Relaxed crystal structures

Cd2SnSe4 (P-42m), relaxed in r2SCAN+rVV10:
{"group": "P-42m", "cell": {"a": 6, "c": 5.587}, "sites": [["Sn", "1a", 0, 0, 0], ["Cd", "2f", 0.5, 0, 0.5], ["Se", "4n", 0.2645, 0.2645, 0.2169]]}

Cd3SnSe5 (P1), relaxed in r2SCAN+rVV10:
{"group": "P1", "cell": {"a": 7.219, "b": 7.231, "c": 5.858, "alpha": 65.91, "beta": 65.85, "gamma": 80.39}, "sites": [["Sn", "1a", 0, 0, 0], ["Cd", "1a", 0.3784, 0.2151, 0.1813], ["Cd", "1a", 0.5845, 0.7835, 0.8316], ["Cd", "1a", 0.7983, 0.4195, 0.4283], ["Se", "1a", 0.2665, 0.8724, 0.2101], ["Se", "1a", 0.4575, 0.5224, 0.73], ["Se", "1a", 0.6957, 0.1087, 0.3495], ["Se", "1a", 0.9234, 0.703, 0.9278], ["Se", "1a", 0.109, 0.3238, 0.5838]]}

K2Hg3Se4 (Ibam), relaxed in r2SCAN+rVV10:
{"group": "Ibam", "cell": {"a": 6.465, "b": 11.253, "c": 14.345}, "sites": [["K", "8j", 0.2187, 0.12, 0], ["Hg", "4b", 0.5, 0, 0.25], ["Hg", "8g", 0, 0.1593, 0.25], ["Se", "16k", 0.2284, 0.3694, 0.1299]]}

KTlSe2 (I-42d), relaxed in r2SCAN:
{"group": "I-42d", "cell": {"a": 7.688, "c": 9.23}, "sites": [["Tl", "4a", 0, 0, 0], ["K", "4b", 0, 0, 0.5], ["Se", "8d", 0.1871, 0.25, 0.125]]}

K2Hg5Se6 (P-4m2), relaxed in r2SCAN:
{"group": "P-4m2", "cell": {"a": 7.493, "c": 7.542}, "sites": [["K", "2g", 0, 0.5, 0.8372], ["Hg", "1d", 0, 0, 0.5], ["Hg", "4k", 0.2367, 0.5, 0.2641], ["Se", "4j", 0.2375, 0, 0.7693], ["Se", "1b", 0.5, 0.5, 0], ["Se", "1c", 0.5, 0.5, 0.5]]}

K2Hg5Se6 (P1), relaxed in r2SCAN+rVV10:
{"group": "P1", "cell": {"a": 4.317, "b": 7.178, "c": 12.303, "alpha": 98.61, "beta": 91.98, "gamma": 101.08}, "sites": [["K", "1a", 0, 0, 0], ["K", "1a", 0.1438, 0.9162, 0.3114], ["Hg", "1a", 0.3387, 0.4507, 0.2217], ["Hg", "1a", 0.4159, 0.5639, 0.6626], ["Hg", "1a", 0.8726, 0.4045, 0.4441], ["Hg", "1a", 0.8873, 0.0808, 0.7043], ["Hg", "1a", 0.927, 0.4827, 0.9509], ["Se", "1a", 0.1962, 0.2129, 0.5495], ["Se", "1a", 0.3896, 0.6808, 0.0702], ["Se", "1a", 0.5334, 0.2026, 0.8519], ["Se", "1a", 0.5533, 0.6638, 0.4286], ["Se", "1a", 0.7654, 0.2188, 0.2205], ["Se", "1a", 0.9644, 0.7288, 0.754]]}

Cd3SnSe5 (C222), relaxed in r2SCAN+rVV10:
{"group": "C222", "cell": {"a": 6.038, "b": 28.35, "c": 6.051}, "sites": [["Cd", "2a", 0, 0, 0], ["Cd", "2c", 0.5, 0, 0.5], ["Sn", "4h", 0, 0.0973, 0.5], ["Cd", "4g", 0, 0.1945, 0], ["Cd", "4h", 0, 0.6963, 0.5], ["Se", "8l", 0.2636, 0.0552, 0.2362], ["Se", "8l", 0.2629, 0.1404, 0.76], ["Se", "4k", 0.25, 0.25, 0.2455]]}

Cd3SnSe5 (C222), relaxed in r2SCAN+rVV10:
{"group": "C222", "cell": {"a": 29.639, "b": 17.496, "c": 5.936}, "sites": [["Cd", "2a", 0, 0, 0], ["Cd", "2c", 0.5, 0, 0.5], ["Sn", "4e", 0.197, 0, 0], ["Sn", "4e", 0.4024, 0, 0], ["Sn", "4h", 0, 0.1655, 0.5], ["Cd", "8l", 0.0968, 0.1669, -0.0028], ["Cd", "8l", 0.1982, 0.1597, 0.4998], ["Cd", "8l", 0.2996, 0.1585, -0.0022], ["Cd", "8l", 0.4033, 0.1636, 0.5069], ["Se", "8l", 0.0532, 0.0772, 0.2849], ["Se", "8l", 0.1432, 0.0712, 0.7384], ["Se", "8l", 0.2514, 0.0686, 0.2638], ["Se", "8l", 0.3496, 0.0705, 0.7323], ["Se", "8l", 0.4549, 0.09, 0.2137], ["Se", "8l", 0.0414, 0.2562, 0.766], ["Se", "8l", 0.1496, 0.2524, 0.2504], ["Se", "4k", 0.25, 0.25, 0.7451]]}
